Relaxed structures: amorphous SiO2/HfO2 with an oxide layer of 75% Ra and 25% Ce

Each slab has the added oxide between SiO2 below and HfO2 above. Learned potentials melted, quenched and relaxed it. DFT then relaxed only its middle, for up to 12 steps.

A slab (Ce2Hf24O106Ra6Si24), relaxed in r2SCAN:
162
Lattice="10.5 0 0 0 10.5 0 0 0 30" pbc="T T F"
O 7.371 4.934 5.333
O 4.651 5.591 5.305
O 2.756 3.813 5.541
O 6.246 7.569 5.52
O 1.428 1.684 5.58
O 9.384 2.866 5.575
O 9.777 0.232 5.845
Si 6.162 5.963 5.822
O 4.251 1.66 6.007
Si 10.389 1.69 6.149
Si 3.29 5.213 6.124
O 2.093 6.323 6.136
O 6.211 10.37 6.146
Si 2.782 2.344 6.229
O 6.855 2.518 6.185
Si 8.045 3.649 6.162
O 8.3 8.687 6.293
O 0.492 8.458 6.483
Si 6.706 8.83 6.466
Si 5.757 1.38 6.62
Si 9.676 9.382 6.729
Si 1.117 7.121 7.175
O 6.214 5.723 7.428
O 8.59 4.231 7.601
O 3.717 4.89 7.654
O 10.267 6.33 7.661
O 10.495 1.789 7.78
O 2.528 2.356 7.848
O 6.161 8.542 7.963
O 5.701 1.542 8.233
O 9.468 9.701 8.299
Si 9.78 4.975 8.427
O 2.06 7.514 8.446
O 0.676 4.146 8.465
Si 5.046 5.304 8.46
Si 1.121 2.605 8.622
O 5.646 4.071 9.312
Si 5.506 2.451 9.533
O 4.242 6.272 9.581
Si 6.268 8.751 9.581
Si 8.936 10.237 9.719
Si 2.711 6.918 9.808
O 7.367 9.879 9.796
O 8.909 1.355 9.922
O 9.619 5.487 9.94
O 1.41 2.034 10.12
O 4.023 2.338 10.136
O 6.726 7.349 10.25
O 4.946 9.329 10.319
O 1.752 5.791 10.528
O 6.493 2.105 10.725
O 2.771 8.101 10.87
O 9.762 9.559 10.892
Si 2.771 1.759 11.008
Si 0.2 5.917 11.119
Si 8.018 1.801 11.234
O 2.995 0.199 11.377
Si 3.76 9.23 11.462
O 10.438 7.354 11.731
O 8.696 3.163 11.76
O 7.814 5.56 11.785
Si 7.041 6.967 11.823
Ce 4.332 4.421 12.067
O 2.803 2.719 12.291
O 10.417 4.867 12.312
Si 9.593 8.67 12.272
O 8.043 0.755 12.397
O 8.003 8.129 12.434
Si 8.816 4.562 12.562
O 5.62 6.654 12.559
O 4.204 8.886 12.955
O 5.689 3.567 13.189
Ra 10.439 1.555 13.532
O 10.166 9.424 13.523
Ra 5.809 0.579 13.778
O 3.465 5.212 13.769
O 8.481 4.534 14.104
Hf 4.828 7.27 14.493
Hf 6.685 4.131 14.976
O 7.473 2.223 15.065
O 6.252 6.14 15.172
Si 3.287 4.749 15.379
O 5.355 8.819 15.553
O 4.589 3.848 15.787
O 1.94 4.009 15.778
O 3.492 6.325 15.886
O 4.473 1.069 16.057
O 10.283 2.024 16.065
O 0.778 7.407 16.739
Hf 8.457 2.307 16.89
O 6.879 3.81 16.968
Ra 0.561 9.972 16.994
Hf 4.743 9.933 17.194
Hf 5.23 2.46 17.357
O 6.719 1.125 17.539
Hf 0.835 3.351 17.453
Hf 2.305 6.903 17.642
O 3.17 8.838 17.579
O 9.426 3.867 17.727
Ra 7.103 6.72 17.989
O 1.533 1.711 18.272
O 1.837 4.951 18.312
O 9.004 1.037 18.397
O 6.098 9.209 18.519
O 4.37 1.02 18.652
O 4.492 6.309 18.699
Hf 7.53 10.483 19.244
O 5.511 3.362 19.259
O 8.703 8.836 19.365
O 1.443 7.198 19.523
O 1.152 9.823 19.661
O 0.468 3.341 19.995
Hf 4.668 5.073 20.18
Hf 1.138 1.409 20.265
Hf 1.357 5.132 20.312
Ra 8.331 3.595 20.382
Ra 3.835 8.648 20.387
Hf 4.54 1.93 20.45
O 3.253 3.481 20.492
Ce 10.451 8.447 20.582
O 6.433 0.851 20.764
O 6.403 5.659 20.888
O 10.113 5.95 20.949
O 9.956 0.672 21.027
O 2.978 0.76 21.013
O 3.064 5.994 21.063
O 1.246 2.119 22.628
O 4.74 2.118 22.622
O 8.249 2.121 22.62
O 1.246 7.368 22.625
O 4.744 7.369 22.625
O 8.247 7.372 22.622
O 1.244 4.846 22.818
O 4.741 4.847 22.814
O 8.243 4.849 22.815
O 1.247 10.095 22.816
O 4.742 10.097 22.82
O 8.246 10.101 22.817
Hf 2.994 0.715 23.114
Hf 6.494 0.714 23.108
Hf 9.997 0.717 23.109
Hf 2.993 5.966 23.11
Hf 6.493 5.966 23.108
Hf 9.993 5.966 23.108
Hf 1.244 3.381 24.21
Hf 4.742 3.38 24.203
Hf 8.244 3.379 24.203
Hf 1.244 8.63 24.208
Hf 4.744 8.63 24.209
Hf 8.245 8.633 24.205
O 2.995 2.092 24.582
O 6.495 2.091 24.573
O 9.994 2.091 24.58
O 2.994 4.533 24.636
O 6.491 4.53 24.63
O 9.991 4.532 24.634
O 2.994 7.341 24.58
O 6.495 7.341 24.577
O 9.995 7.343 24.576
O 2.993 9.782 24.64
O 6.494 9.782 24.633
O 9.995 9.784 24.634

A slab (Ce2Hf24O106Ra6Si24), relaxed in r2SCAN:
162
Lattice="10.5 0 0 0 10.5 0 0 0 30" pbc="T T F"
O 0.847 8.879 5.1
O 0.932 1.259 5.316
O 0.265 6.257 5.427
O 2.784 7.264 5.442
Si 1.23 7.497 5.87
O 1.045 3.868 6.021
Si 0.783 10.255 5.951
O 8.918 4.305 6.089
O 5.348 8.243 6.052
O 4.71 5.647 6.18
Si 10.377 4.962 6.334
Si 4.135 7.156 6.299
Si 1.398 2.364 6.445
O 9.794 10.191 6.547
O 8.168 1.87 6.671
O 2.973 2.084 6.746
O 4.761 0.127 6.837
O 6.418 3.913 6.867
Si 7.937 3.423 7.044
O 2.071 10.156 6.969
Si 5.804 9.42 7.12
O 7.31 9.97 7.052
Si 8.584 0.428 7.294
Si 3.33 0.616 7.376
Si 5.347 4.935 7.496
O 1.03 7.616 7.5
O 0.608 2.029 7.826
O 10.328 5.417 7.896
O 3.703 7.353 7.858
O 4.253 4.157 8.405
O 5.888 6.121 8.518
O 8.192 3.64 8.617
O 5.713 8.797 8.624
Si 0.256 6.779 8.665
O 9.165 0.664 8.816
Si 4.938 7.411 8.915
O 3.46 0.611 8.983
Si 0.884 2.208 9.448
O 6.37 0.834 9.499
O 2.255 3.033 9.537
O 1.6 6.45 9.576
Si 3.606 3.783 9.847
O 9.639 7.017 9.825
Si 4.784 1.037 9.939
Si 7.964 0.751 10.031
O 10.349 3.31 10.062
Si 8.788 3.562 10.085
O 0.889 0.805 10.195
O 4.207 7.357 10.32
O 4.647 2.607 10.439
Si 2.768 6.609 10.7
O 8.101 2.229 10.792
O 8.312 4.907 10.892
O 3.367 5.036 10.851
O 8.234 10.008 10.999
O 4.435 10.46 11.101
Si 9.167 6.307 11.255
Ce 2.003 10.178 11.721
O 2.212 7.577 11.843
O 8.326 7.488 11.954
O 10.232 5.703 12.33
O 6.224 8.932 12.299
Si 7.852 9.023 12.277
Si 5.274 10.216 12.503
O 2.198 1.467 12.577
O 6.105 1.07 12.664
Ce 6.584 3.144 12.822
O 10.389 3.036 13.19
O 0.867 10.005 13.446
O 4.056 9.91 13.514
Si 10.195 4.588 13.599
O 8.385 9.62 13.645
O 5.277 3.749 13.957
Hf 0.814 1.483 14.095
O 8.579 4.572 14.097
Ra 1.612 7.484 14.436
O 7.652 2.241 14.657
O 0.722 5.061 14.709
Si 4.418 9.455 15.105
O 4.244 7.873 15.158
Si 8.198 3.598 15.404
O 5.901 10.109 15.355
Hf 8.032 0.002 15.488
O 1.998 1.863 15.545
O 10.04 0.684 15.711
O 3.328 10.17 16.054
O 7.135 4.324 16.346
O 9.465 3.426 16.427
Ra 5.232 2.149 16.593
Ra 6.221 6.944 16.569
O 8.979 6.612 16.678
O 0.745 8.653 16.701
O 8.132 8.993 16.684
Hf 1.522 0.015 16.889
O 7.66 1.245 17.099
Ra 1.773 4.126 17.111
Hf 8.921 5.083 17.848
Hf 9.65 8.247 17.776
O 0.998 1.734 17.921
Hf 9.416 1.718 17.9
O 9.821 10.286 18.455
O 2.33 10.171 18.666
O 10.235 3.772 18.765
O 7.243 5.184 18.846
O 10.385 6.458 18.766
O 5.229 7.2 19.035
O 5.305 3.158 19.15
O 8.509 2.279 19.71
O 2.522 3.155 19.703
Hf 1.821 1.274 19.779
O 8.376 7.661 19.817
Hf 6.979 3.561 20.248
Hf 6.526 6.771 20.329
Ra 3.449 8.644 20.685
Ra 8.157 10.246 20.728
O 3.479 1.031 20.809
Hf 4.213 2.836 20.823
Hf 10.122 3.514 20.781
Hf 10.013 6.746 20.78
O 8.601 4.816 20.93
O 0.433 1.629 21.17
O 5.827 4.962 21.239
O 0.563 8.307 21.213
O 6.074 1.947 21.27
O 0.7 5.106 21.275
O 6.093 8.438 21.327
O 4.53 3.279 22.937
O 9.777 3.277 22.934
O 4.525 6.771 22.939
O 9.774 6.771 22.941
O 4.528 10.27 22.941
O 9.776 10.268 22.939
O 1.802 3.273 23.134
O 7.054 3.272 23.129
O 1.8 6.772 23.143
O 7.051 6.771 23.136
O 1.802 10.27 23.137
O 7.052 10.271 23.134
Hf 0.69 1.522 23.421
Hf 5.94 1.522 23.423
Hf 0.687 5.022 23.426
Hf 5.936 5.021 23.422
Hf 0.687 8.521 23.429
Hf 5.937 8.519 23.423
Hf 3.274 3.272 24.521
Hf 8.524 3.272 24.518
Hf 3.273 6.77 24.526
Hf 8.522 6.77 24.524
Hf 3.273 10.27 24.524
Hf 8.522 10.27 24.522
O 2.127 1.522 24.947
O 4.568 1.524 24.893
O 7.377 1.523 24.947
O 9.816 1.524 24.888
O 4.565 5.021 24.896
O 7.375 5.02 24.947
O 9.816 5.02 24.898
O 4.565 8.521 24.894
O 7.374 8.522 24.95
O 9.815 8.521 24.899
O 2.125 5.02 24.953
O 2.124 8.524 24.957
